Relaxed structures from a DFT study of these cases:
- MoO2Cl2 adsorbed on a full inhibitor layer of aniline (bound by aniline + OH* → C6H6N* + H2O; 4.2 per nm²), less one molecule per cell, on amorphous HfO2 with 6.7 OH per nm²
- the reaction [C6H6N]* + MoO2Cl2 → Cl* + [C6H6N]MoO2Cl at a full inhibitor layer of aniline (bound by aniline + OH* → C6H6N* + H2O; 4.2 per nm²), less one molecule per cell, on amorphous HfO2 with 6.7 OH per nm²
- the reaction O-H* + MoO2Cl2 → O-MoO2Cl* + HCl at a full inhibitor layer of aniline (bound by aniline + OH* → C6H6N* + H2O; 4.2 per nm²), less one molecule per cell, on amorphous HfO2 with 6.7 OH per nm²
- the reaction MoO2Cl2 → MoO2Cl* + Cl* at a full inhibitor layer of aniline (bound by aniline + OH* → C6H6N* + H2O; 4.2 per nm²) on amorphous HfO2 with 6.7 OH per nm²
- the reaction O-H* + MoO2Cl2 → O-MoO2Cl* + HCl at a full inhibitor layer of aniline (bound by aniline + OH* → C6H6N* + H2O; 4.2 per nm²) on amorphous HfO2 with 6.7 OH per nm²
- MoO2Cl2 adsorbed on a full inhibitor layer of aniline (bound by aniline + OH* → C6H6N* + H2O; 4.2 per nm²) on amorphous HfO2 with 6.7 OH per nm²
- the reaction [C6H6N]* + MoO2Cl2 → Cl* + [C6H6N]MoO2Cl at a full inhibitor layer of aniline (bound by aniline + OH* → C6H6N* + H2O; 4.2 per nm²) on amorphous HfO2 with 6.7 OH per nm²

They can include metastable forms and reference structures, such as a clean host or a free molecule. Learned potentials proposed many of the starting structures, and made any amorphous part.

A slab (C30Cl2H39Hf28MoN5O60), relaxed in r2SCAN+rVV10 with the first 49 atoms held:
165
Lattice="11.0452 0 0 -0.3012 10.8186 0 0 0 32.5" pbc="T T F"
H 3.936 6.808 6
O 4.147 7.473 6.655
H 0.503 1.544 7.021
H 2.618 3.776 7.005
O 1.034 0.885 7.479
O 1.971 3.436 7.627
H 6.892 8.544 7.691
O 1.544 9.102 7.869
O 9.528 8.735 8.066
Hf 3.057 7.979 8.209
H 4.377 10.627 8.22
O 2.018 6.307 8.3
O 4.565 9.685 8.312
O 6.901 8.257 8.61
Hf -0.088 9.996 8.559
O 10.165 4.413 8.75
Hf 2.333 1.742 8.914
O 4.261 1.958 8.916
Hf 1.026 4.792 8.981
H 6.879 6.044 8.958
O 9.872 0.572 9.287
O 6.962 5.309 9.578
O 7.571 2.533 9.751
Hf 8.725 8.243 9.782
O 1.72 0.124 9.932
Hf 5.617 9.168 10.042
O 1.548 3.061 10.13
Hf 8.717 4.309 10.109
O 3.958 7.954 10.117
Hf 5.618 2.347 10.356
O 9.403 6.454 10.389
O 10.53 9.066 10.431
O 5.564 0.263 10.567
Hf 8.797 1.012 10.78
O 7.66 9.826 10.836
O 0.983 5.385 10.872
O 5.046 4.194 10.951
O 6.887 7.56 10.973
O 9.74 2.813 11.216
Hf 6.206 5.764 11.69
O 1.466 8.172 11.661
Hf 0.733 10.249 11.7
Hf -0.152 6.857 11.828
Hf 0.517 3.438 11.92
O 7.726 4.499 11.956
O 4.279 2.079 12.061
O 6.846 1.814 12.203
Hf 3.387 7.977 12.179
O 5.192 9.052 12.168
O 9.96 0.187 12.265
O 1.001 1.493 12.35
O 4.176 6.125 12.349
Hf 5.154 0.295 12.648
O 10.276 5.036 12.581
O 2.789 10.182 12.555
Hf 4.045 3.955 12.814
O 9.398 8.109 12.789
Hf 7.378 8.698 12.753
O 2.073 4.037 13.158
O 6.745 6.893 13.474
O 6.697 10.462 13.51
Hf 7.473 3.154 13.568
O 5.804 4.341 13.611
O 0.434 9.918 13.725
O 0.368 6.87 13.91
Hf 10.773 1.072 13.986
O -0.056 3.152 14.188
O 8.847 1.754 14.303
O 2.995 8.098 14.266
O 4.451 0.031 14.565
Hf 10.227 5.146 14.56
Hf 10.144 8.616 14.748
O 3.868 2.826 14.815
O 8.281 4.703 14.819
Hf 2.221 10.07 14.779
O 6.483 1.902 14.942
O 7.934 8.756 14.869
H 5.68 4.982 15.002
O 1.575 1.233 15.082
Hf 1.871 3.342 15.101
Hf 7.899 0.155 15.174
O 3.226 5.256 15.217
Hf 7.47 6.668 15.37
Hf 1.883 6.801 15.38
O 9.617 10.542 15.379
O 9.48 6.825 15.598
O 0.752 5.018 15.784
O 0.941 8.634 15.843
Hf 4.849 1.485 15.913
O 5.802 5.405 15.923
H 7.482 3.472 16.588
O 6.52 0.158 16.719
N 3.105 10.674 16.863
Hf 4.152 4.846 17.015
H 3.868 10.033 17.095
H 0.832 0.508 17.231
O 2.538 3.462 17.156
N 6.861 7.492 17.215
N 2.741 6.672 17.438
H 5.906 7.267 17.469
H 3.492 7.361 17.525
H 9.414 8.227 17.507
H 6.298 10.431 17.522
N 5.123 2.869 17.696
C 7.538 3.294 17.651
H 9.637 3.709 17.736
H 2.214 2.86 17.841
H 0.454 5.411 17.991
C 2.802 0.288 18.063
C 1.454 0.669 18.102
C 7.356 8.405 18.116
C 8.715 8.76 18.141
C 8.751 3.438 18.308
H 4.448 2.566 18.402
C 6.381 2.964 18.36
C 1.879 6.921 18.538
N 5.096 5.635 18.735
H 6.09 5.833 18.665
C 0.699 6.188 18.704
C 9.193 9.694 19.045
H 10.253 9.91 19.049
H 5.471 8.701 19.124
C 6.511 9.017 19.071
H 4.606 0.143 19.233
C 3.561 0.443 19.237
C 0.914 1.246 19.249
H 10.914 1.535 19.246
H 3.104 8.488 19.348
C 2.185 7.922 19.463
H 2.811 4.565 19.614
C 6.476 2.766 19.74
C 8.842 3.253 19.684
C -0.154 6.473 19.762
H 9.963 5.921 19.858
C 7.003 9.954 19.973
C 8.345 10.316 19.957
C 4.732 5.465 20.055
H 9.786 3.381 20.197
H 5.581 2.543 20.312
C 3.009 1 20.383
C 1.683 1.425 20.393
C 7.694 2.914 20.39
C 3.507 4.863 20.395
C 1.334 8.196 20.521
H 9.028 0.234 20.652
C 0.154 7.477 20.675
H 6.329 10.402 20.696
H 6.546 6.293 20.871
C 5.588 5.841 21.108
H 1.591 8.987 21.218
H 3.623 1.12 21.269
H 1.254 1.881 21.276
H 7.737 2.772 21.466
H 10.509 7.72 21.473
C 3.15 4.661 21.719
H 2.194 4.199 21.941
O 8.933 5.719 22.254
O 10.719 3.684 22.362
C 5.228 5.626 22.428
C 4.005 5.038 22.75
H 5.912 5.922 23.216
Mo 9.95 4.866 23.279
H 3.726 4.877 23.784
Cl 0.439 6.223 24.2
Cl 8.704 3.868 24.865

A slab (C30Cl2H39Hf28MoN5O60), relaxed in r2SCAN+rVV10 with the first 49 atoms held:
165
Lattice="11.0452 0 0 -0.3012 10.8186 0 0 0 32.5" pbc="T T F"
H 3.936 6.808 6
O 4.147 7.473 6.655
H 0.503 1.544 7.021
H 2.618 3.776 7.005
O 1.034 0.885 7.479
O 1.971 3.436 7.627
H 6.892 8.544 7.691
O 1.544 9.102 7.869
O 9.528 8.735 8.066
Hf 3.057 7.979 8.209
H 4.377 10.627 8.22
O 2.018 6.307 8.3
O 4.565 9.685 8.312
O 6.901 8.257 8.61
Hf -0.088 9.996 8.559
O 10.165 4.413 8.75
Hf 2.333 1.742 8.914
O 4.261 1.958 8.916
Hf 1.026 4.792 8.981
H 6.879 6.044 8.958
O 9.872 0.572 9.287
O 6.962 5.309 9.578
O 7.571 2.533 9.751
Hf 8.725 8.243 9.782
O 1.72 0.124 9.932
Hf 5.617 9.168 10.042
O 1.548 3.061 10.13
Hf 8.717 4.309 10.109
O 3.958 7.954 10.117
Hf 5.618 2.347 10.356
O 9.403 6.454 10.389
O 10.53 9.066 10.431
O 5.564 0.263 10.567
Hf 8.797 1.012 10.78
O 7.66 9.826 10.836
O 0.983 5.385 10.872
O 5.046 4.194 10.951
O 6.887 7.56 10.973
O 9.74 2.813 11.216
Hf 6.206 5.764 11.69
O 1.466 8.172 11.661
Hf 0.733 10.249 11.7
Hf -0.152 6.857 11.828
Hf 0.517 3.438 11.92
O 7.726 4.499 11.956
O 4.279 2.079 12.061
O 6.846 1.814 12.203
Hf 3.387 7.977 12.179
O 5.192 9.052 12.168
O 9.962 0.188 12.263
O 1.002 1.493 12.349
O 4.178 6.127 12.35
Hf 5.151 0.293 12.648
O 10.276 5.037 12.58
O 2.79 10.183 12.552
Hf 4.046 3.956 12.815
O 9.397 8.109 12.792
Hf 7.377 8.694 12.757
O 2.074 4.037 13.154
O 6.748 6.888 13.475
O 6.696 10.461 13.51
Hf 7.476 3.153 13.567
O 5.807 4.34 13.611
O 0.434 9.919 13.724
O 0.37 6.87 13.908
Hf 10.773 1.071 13.984
O -0.055 3.152 14.185
O 8.848 1.755 14.302
O 2.995 8.103 14.265
O 4.447 0.032 14.566
Hf 10.232 5.146 14.56
O 3.87 2.83 14.811
O 8.286 4.699 14.824
Hf 10.143 8.615 14.75
Hf 2.218 10.072 14.781
O 6.487 1.907 14.944
O 7.927 8.75 14.877
H 5.698 4.96 15.006
O 1.572 1.235 15.081
Hf 1.872 3.341 15.097
Hf 7.896 0.155 15.173
O 3.227 5.264 15.207
Hf 7.477 6.654 15.373
Hf 1.886 6.802 15.379
O 9.615 10.54 15.376
O 9.487 6.825 15.6
O 0.756 5.015 15.781
O 0.94 8.637 15.841
Hf 4.849 1.489 15.911
O 5.818 5.385 15.928
O 6.509 0.156 16.705
H 7.562 3.369 16.653
N 3.089 10.691 16.869
Hf 4.154 4.847 17.007
O 2.549 3.457 17.147
H 3.847 10.047 17.109
H 0.822 0.571 17.238
N 6.892 7.435 17.247
N 2.74 6.672 17.435
H 5.958 7.153 17.528
H 3.491 7.36 17.533
H 6.27 10.425 17.507
H 9.412 8.274 17.554
N 5.136 2.862 17.688
C 7.563 3.25 17.727
H 2.187 2.891 17.845
H 9.658 3.659 17.901
H 0.458 5.392 17.985
C 2.79 0.32 18.065
C 1.45 0.726 18.106
C 7.333 8.405 18.107
C 8.678 8.819 18.138
H 4.44 2.574 18.38
C 6.367 2.972 18.395
C 8.742 3.427 18.44
C 1.848 6.941 18.51
N 5.062 5.606 18.745
H 6.076 5.678 18.711
C 0.679 6.192 18.679
C 6.441 9.033 19.009
C 9.089 9.843 18.972
H 10.137 10.112 18.983
H 5.418 8.666 19.068
H 4.589 0.141 19.233
C 3.552 0.465 19.238
C 0.928 1.332 19.247
H 10.936 1.649 19.245
H 3.029 8.555 19.291
C 2.119 7.974 19.408
H 2.801 4.563 19.686
C 10.861 6.479 19.729
C 6.392 2.858 19.789
C 8.758 3.326 19.828
H 9.947 5.904 19.836
C 6.861 10.068 19.831
C 8.185 10.502 19.804
C 4.631 5.648 20.063
H 5.465 2.681 20.324
H 8.798 0.529 20.402
C 3.02 1.047 20.38
C 1.707 1.51 20.386
H 9.676 3.482 20.382
C 3.412 5.06 20.436
C 7.572 3.038 20.495
C 1.259 8.249 20.458
H 6.158 10.539 20.508
C 0.099 7.502 20.626
H 6.359 6.695 20.813
C 5.402 6.251 21.071
H 1.5 9.054 21.144
H 3.638 1.153 21.264
H 1.297 1.988 21.267
H 10.459 7.717 21.436
H 7.557 2.965 21.577
C 2.957 5.12 21.744
H 1.997 4.68 21.992
O 7.967 8.312 22.267
C 4.95 6.291 22.381
C 3.72 5.738 22.729
Cl 10.374 10.515 22.689
O 7.415 0.012 22.856
H 5.568 6.763 23.137
Mo 8.319 9.696 23.149
H 3.366 5.782 23.751
Cl 8.28 9.163 25.334

A slab (C30Cl2H39Hf28MoN5O60), relaxed in r2SCAN+rVV10 with the first 49 atoms held:
165
Lattice="11.0452 0 0 -0.3012 10.8186 0 0 0 32.5" pbc="T T F"
H 3.936 6.808 6
O 4.147 7.473 6.655
H 0.503 1.544 7.021
H 2.618 3.776 7.005
O 1.034 0.885 7.479
O 1.971 3.436 7.627
H 6.892 8.544 7.691
O 1.544 9.102 7.869
O 9.528 8.735 8.066
Hf 3.057 7.979 8.209
H 4.377 10.627 8.22
O 2.018 6.307 8.3
O 4.565 9.685 8.312
O 6.901 8.257 8.61
Hf -0.088 9.996 8.559
O 10.165 4.413 8.75
Hf 2.333 1.742 8.914
O 4.261 1.958 8.916
Hf 1.026 4.792 8.981
H 6.879 6.044 8.958
O 9.872 0.572 9.287
O 6.962 5.309 9.578
O 7.571 2.533 9.751
Hf 8.725 8.243 9.782
O 1.72 0.124 9.932
Hf 5.617 9.168 10.042
O 1.548 3.061 10.13
Hf 8.717 4.309 10.109
O 3.958 7.954 10.117
Hf 5.618 2.347 10.356
O 9.403 6.454 10.389
O 10.53 9.066 10.431
O 5.564 0.263 10.567
Hf 8.797 1.012 10.78
O 7.66 9.826 10.836
O 0.983 5.385 10.872
O 5.046 4.194 10.951
O 6.887 7.56 10.973
O 9.74 2.813 11.216
Hf 6.206 5.764 11.69
O 1.466 8.172 11.661
Hf 0.733 10.249 11.7
Hf -0.152 6.857 11.828
Hf 0.517 3.438 11.92
O 7.726 4.499 11.956
O 4.279 2.079 12.061
O 6.846 1.814 12.203
Hf 3.387 7.977 12.179
O 5.192 9.052 12.168
O 9.967 0.188 12.261
O 1.006 1.495 12.352
O 4.179 6.127 12.351
Hf 5.156 0.295 12.646
O 10.274 5.035 12.58
O 2.789 10.181 12.558
Hf 4.046 3.953 12.813
O 9.397 8.11 12.79
Hf 7.378 8.695 12.756
O 2.074 4.048 13.157
O 6.744 6.891 13.475
O 6.7 10.462 13.508
Hf 7.472 3.157 13.568
O 5.802 4.342 13.618
O 0.434 9.918 13.724
O 0.366 6.869 13.909
Hf 10.777 1.073 13.987
O -0.052 3.152 14.187
O 8.85 1.758 14.297
O 2.997 8.096 14.266
O 4.456 0.032 14.562
Hf 10.227 5.144 14.56
Hf 10.141 8.616 14.75
O 3.865 2.818 14.792
O 8.278 4.702 14.826
Hf 2.224 10.069 14.773
O 6.488 1.907 14.944
O 7.932 8.752 14.873
H 5.669 4.972 15.032
O 1.576 1.231 15.086
Hf 1.876 3.345 15.099
Hf 7.899 0.161 15.17
O 3.222 5.25 15.243
Hf 7.469 6.664 15.373
Hf 1.879 6.8 15.379
O 9.615 10.542 15.379
O 9.479 6.824 15.594
O 0.751 5.014 15.781
O 0.941 8.635 15.84
Hf 4.848 1.495 15.902
O 5.798 5.402 15.948
H 7.506 3.575 16.642
O 6.525 0.162 16.716
N 3.121 10.672 16.855
Hf 4.146 4.869 17.05
H 3.898 10.044 17.074
H 0.846 0.479 17.228
O 2.555 3.445 17.154
N 6.862 7.474 17.224
N 2.693 6.671 17.447
H 5.907 7.255 17.483
H 6.322 10.445 17.525
H 3.403 7.399 17.561
H 9.438 8.107 17.557
N 5.133 2.881 17.684
C 7.555 3.293 17.683
H 2.207 2.855 17.837
H 9.662 3.65 17.812
H 0.523 5.212 18.006
C 2.817 0.264 18.059
C 1.465 0.628 18.103
C 7.375 8.385 18.113
C 8.75 8.67 18.176
C 8.772 3.331 18.35
H 4.453 2.565 18.378
C 6.388 2.919 18.355
C 1.787 6.864 18.528
C 0.689 6.019 18.707
N 4.962 5.629 18.847
H 5.956 5.852 18.865
H 5.469 8.836 19.014
C 6.534 9.063 19.025
C 9.249 9.566 19.105
H 10.319 9.726 19.142
H 4.622 0.116 19.229
C 3.572 0.402 19.238
C 0.915 1.165 19.263
H 10.91 1.43 19.261
H 2.839 8.568 19.308
C 1.986 7.908 19.433
C 6.477 2.584 19.709
C 8.856 2.989 19.694
H 2.968 4.201 19.834
C -0.171 6.212 19.78
H 10.022 5.553 19.897
C 7.049 9.949 19.965
C 8.412 10.213 20.009
C 4.398 5.794 20.102
H 9.798 3.051 20.226
H 5.575 2.325 20.255
C 3.01 0.92 20.398
C 1.678 1.325 20.415
C 7.701 2.607 20.363
O 7.568 5.792 20.361
C 3.324 4.981 20.503
C 1.131 8.088 20.509
H 9.119 0.082 20.74
C 0.046 7.238 20.69
H 5.627 7.454 20.719
H 6.378 10.433 20.667
C 4.841 6.771 21.02
H 1.319 8.897 21.206
H 3.619 1.018 21.29
H 1.241 1.74 21.315
H 7.747 2.334 21.411
H 10.422 7.383 21.53
C 2.701 5.158 21.727
H 1.861 4.525 21.991
Mo 7.602 5.659 22.037
C 4.209 6.941 22.247
O 9.105 5.008 22.408
C 3.138 6.139 22.613
H 4.564 7.715 22.919
Cl 6.116 4.226 22.968
Cl 7.622 7.718 22.97
H 2.645 6.276 23.567

A slab (C30H39Hf28N5O58), relaxed in r2SCAN+rVV10 with the first 49 atoms held:
160
Lattice="11.0452 0 0 -0.3012 10.8186 0 0 0 32.5" pbc="T T F"
H 3.936 6.808 6
O 4.147 7.473 6.655
H 0.503 1.544 7.021
H 2.618 3.776 7.005
O 1.034 0.885 7.479
O 1.971 3.436 7.627
H 6.892 8.544 7.691
O 1.544 9.102 7.869
O 9.528 8.735 8.066
Hf 3.057 7.979 8.209
H 4.377 10.627 8.22
O 2.018 6.307 8.3
O 4.565 9.685 8.312
O 6.901 8.257 8.61
Hf -0.088 9.996 8.559
O 10.165 4.413 8.75
Hf 2.333 1.742 8.914
O 4.261 1.958 8.916
Hf 1.026 4.792 8.981
H 6.879 6.044 8.958
O 9.872 0.572 9.287
O 6.962 5.309 9.578
O 7.571 2.533 9.751
Hf 8.725 8.243 9.782
O 1.72 0.124 9.932
Hf 5.617 9.168 10.042
O 1.548 3.061 10.13
Hf 8.717 4.309 10.109
O 3.958 7.954 10.117
Hf 5.618 2.347 10.356
O 9.403 6.454 10.389
O 10.53 9.066 10.431
O 5.564 0.263 10.567
Hf 8.797 1.012 10.78
O 7.66 9.826 10.836
O 0.983 5.385 10.872
O 5.046 4.194 10.951
O 6.887 7.56 10.973
O 9.74 2.813 11.216
Hf 6.206 5.764 11.69
O 1.466 8.172 11.661
Hf 0.733 10.249 11.7
Hf -0.152 6.857 11.828
Hf 0.517 3.438 11.92
O 7.726 4.499 11.956
O 4.279 2.079 12.061
O 6.846 1.814 12.203
Hf 3.387 7.977 12.179
O 5.192 9.052 12.168
O 9.961 0.188 12.263
O 1.003 1.493 12.35
O 4.178 6.127 12.35
Hf 5.153 0.294 12.648
O 10.275 5.037 12.581
O 2.789 10.182 12.554
Hf 4.046 3.955 12.814
O 9.397 8.109 12.79
Hf 7.377 8.697 12.756
O 2.074 4.039 13.155
O 6.746 6.891 13.475
O 6.696 10.462 13.511
Hf 7.475 3.154 13.569
O 5.806 4.34 13.612
O 0.433 9.918 13.724
O 0.367 6.871 13.909
Hf 10.773 1.071 13.985
O -0.056 3.152 14.185
O 8.847 1.754 14.303
O 2.994 8.101 14.266
O 4.449 0.031 14.565
Hf 10.229 5.146 14.56
Hf 10.142 8.615 14.748
O 3.869 2.829 14.809
O 8.283 4.697 14.825
Hf 2.22 10.07 14.779
O 6.487 1.907 14.946
O 7.932 8.754 14.872
H 5.695 4.961 15.01
O 1.573 1.235 15.082
Hf 1.871 3.341 15.097
Hf 7.898 0.153 15.174
O 3.225 5.263 15.214
Hf 7.471 6.661 15.373
Hf 1.883 6.803 15.381
O 9.617 10.542 15.379
O 9.481 6.825 15.598
O 0.753 5.015 15.783
O 0.94 8.637 15.842
Hf 4.849 1.489 15.91
O 5.815 5.386 15.931
H 7.548 3.388 16.643
O 6.516 0.159 16.714
N 3.097 10.685 16.867
Hf 4.152 4.849 17.011
O 2.546 3.452 17.147
H 3.859 10.044 17.103
H 0.827 0.54 17.228
N 6.867 7.47 17.225
N 2.728 6.67 17.441
H 5.931 7.201 17.507
H 3.476 7.361 17.537
H 9.407 8.252 17.51
H 6.288 10.425 17.514
N 5.13 2.863 17.688
C 7.557 3.251 17.715
H 2.195 2.873 17.837
H 9.657 3.64 17.876
H 0.447 5.388 17.99
C 2.793 0.305 18.064
C 1.449 0.697 18.1
C 7.344 8.41 18.108
C 8.697 8.788 18.131
H 4.438 2.571 18.381
C 6.366 2.968 18.388
C 8.744 3.405 18.42
C 1.843 6.928 18.525
H 6.067 5.747 18.724
C 0.675 6.178 18.694
N 5.06 5.614 18.75
C 6.485 9.029 19.046
C 9.157 9.746 19.017
H 10.214 9.976 19.023
H 5.449 8.701 19.099
H 4.593 0.143 19.239
C 3.55 0.452 19.24
C 0.911 1.28 19.245
H 10.914 1.58 19.239
H 3.03 8.533 19.317
C 2.122 7.949 19.435
H 2.827 4.473 19.633
C 6.401 2.834 19.779
C 8.772 3.28 19.805
C -0.179 6.45 19.756
H 9.955 5.872 19.86
C 6.96 9.991 19.933
C 8.297 10.372 19.914
C 4.601 5.631 20.058
H 5.477 2.654 20.319
C 3 1.012 20.385
C 1.68 1.452 20.391
H 9.697 3.417 20.352
C 3.397 4.993 20.399
C 7.589 2.993 20.478
C 1.271 8.209 20.497
H 8.964 0.31 20.597
H 6.277 10.442 20.645
C 0.112 7.459 20.665
H 6.26 6.747 20.852
C 5.318 6.263 21.089
H 1.516 9.006 21.19
H 3.611 1.12 21.275
H 1.256 1.905 21.279
H 10.482 7.669 21.485
H 7.584 2.907 21.558
C 2.902 5.035 21.692
H 1.954 4.557 21.912
C 4.825 6.287 22.384
C 3.609 5.686 22.698
H 5.395 6.788 23.159
H 3.221 5.721 23.708

A slab (C30ClH38Hf28MoN5O60), relaxed in r2SCAN+rVV10 with the first 49 atoms held:
163
Lattice="11.0452 0 0 -0.3012 10.8186 0 0 0 32.5" pbc="T T F"
H 3.936 6.808 6
O 4.147 7.473 6.655
H 0.503 1.544 7.021
H 2.618 3.776 7.005
O 1.034 0.885 7.479
O 1.971 3.436 7.627
H 6.892 8.544 7.691
O 1.544 9.102 7.869
O 9.528 8.735 8.066
Hf 3.057 7.979 8.209
H 4.377 10.627 8.22
O 2.018 6.307 8.3
O 4.565 9.685 8.312
O 6.901 8.257 8.61
Hf -0.088 9.996 8.559
O 10.165 4.413 8.75
Hf 2.333 1.742 8.914
O 4.261 1.958 8.916
Hf 1.026 4.792 8.981
H 6.879 6.044 8.958
O 9.872 0.572 9.287
O 6.962 5.309 9.578
O 7.571 2.533 9.751
Hf 8.725 8.243 9.782
O 1.72 0.124 9.932
Hf 5.617 9.168 10.042
O 1.548 3.061 10.13
Hf 8.717 4.309 10.109
O 3.958 7.954 10.117
Hf 5.618 2.347 10.356
O 9.403 6.454 10.389
O 10.53 9.066 10.431
O 5.564 0.263 10.567
Hf 8.797 1.012 10.78
O 7.66 9.826 10.836
O 0.983 5.385 10.872
O 5.046 4.194 10.951
O 6.887 7.56 10.973
O 9.74 2.813 11.216
Hf 6.206 5.764 11.69
O 1.466 8.172 11.661
Hf 0.733 10.249 11.7
Hf -0.152 6.857 11.828
Hf 0.517 3.438 11.92
O 7.726 4.499 11.956
O 4.279 2.079 12.061
O 6.846 1.814 12.203
Hf 3.387 7.977 12.179
O 5.192 9.052 12.168
O 9.934 0.173 12.273
O 0.964 1.478 12.313
O 4.157 6.104 12.328
O 10.304 5.032 12.609
O 2.809 10.165 12.55
Hf 5.149 0.295 12.657
Hf 4.002 4.013 12.689
O 9.397 8.079 12.769
Hf 7.374 8.697 12.758
O 2.103 3.846 13.233
O 6.695 6.879 13.46
O 6.67 10.454 13.535
Hf 7.427 3.105 13.641
O 5.671 4.173 13.662
O 0.433 9.897 13.692
O 0.429 6.82 13.912
Hf 10.775 1.061 13.98
O -0.07 3.144 14.214
O 3.08 8.085 14.25
O 8.833 1.725 14.286
O 4.407 0.211 14.555
Hf 10.235 5.116 14.607
O 8.259 4.718 14.7
Hf 10.176 8.595 14.725
O 7.943 8.746 14.838
Hf 2.233 10.104 14.752
O 1.64 1.164 14.957
H 5.668 4.919 15.02
O 6.511 1.878 15.125
Hf 7.933 0.116 15.183
Hf 1.834 3.291 15.227
O 3.224 5.125 15.273
Hf 7.468 6.631 15.341
Hf 1.996 6.818 15.378
O 9.64 10.521 15.373
O 9.479 6.826 15.541
O 0.937 8.612 15.788
O 3.707 2.755 15.857
O 0.792 5.072 15.89
O 5.861 5.322 15.924
Hf 4.973 1.242 16.221
N 3.21 10.394 16.832
O 6.341 10.793 16.813
H 3.861 9.611 16.932
O 0.648 2.718 16.966
Hf 4.273 4.52 17.034
H 0.96 0.271 17.247
N 6.825 7.46 17.155
N 2.786 7.034 17.393
H 5.883 7.19 17.414
H 9.404 8.074 17.506
Cl 9.415 4.625 17.611
H 0.131 6.64 17.604
H 3.715 7.398 17.582
H 6.466 10.203 17.582
H 7.551 2.675 17.76
O 2.477 4.335 17.983
N 4.926 2.512 18.069
Mo 0.67 4.1 18.084
C 2.578 10.615 18.091
C 1.547 0.204 18.153
C 7.36 8.243 18.152
C 8.732 8.526 18.225
H 6.22 5.629 18.388
H 4.009 2.328 18.488
C 0.688 6.595 18.536
C 2.049 7.035 18.544
N 5.264 5.409 18.665
C 7.251 2.498 18.788
C 5.897 2.398 19.097
H 5.484 8.512 19.156
C 6.537 8.775 19.166
H 4.353 10.247 19.246
C 9.249 9.265 19.275
H 10.319 9.409 19.326
C 3.304 10.518 19.282
C 0.977 0.544 19.373
H 10.997 0.891 19.395
H 9.255 2.511 19.539
O 0.423 3.537 19.649
H 9.941 6.303 19.693
C -0.061 6.586 19.738
C 8.208 2.41 19.791
C 2.595 7.409 19.78
H 3.632 7.714 19.824
C 5.23 5.339 20.052
H 3.203 4.628 20.194
C 7.06 9.54 20.2
H 7.26 6.01 20.29
C 8.425 9.79 20.264
C 5.524 2.196 20.429
C 2.712 10.806 20.503
C 1.697 0.427 20.556
H 4.473 2.147 20.68
C 4.087 4.916 20.748
C 6.361 5.691 20.81
C 0.515 6.946 20.934
C 1.847 7.372 20.937
H 6.397 9.94 20.96
C 7.832 2.22 21.114
H 8.838 10.382 21.07
C 6.483 2.11 21.427
H 3.297 10.715 21.411
H 1.239 0.687 21.503
H 8.584 2.172 21.892
H -0.06 6.922 21.851
H 2.317 7.663 21.87
C 4.077 4.861 22.133
C 6.347 5.624 22.193
H 6.167 1.987 22.456
H 3.176 4.531 22.639
H 7.239 5.894 22.746
C 5.203 5.212 22.871
H 5.192 5.161 23.953
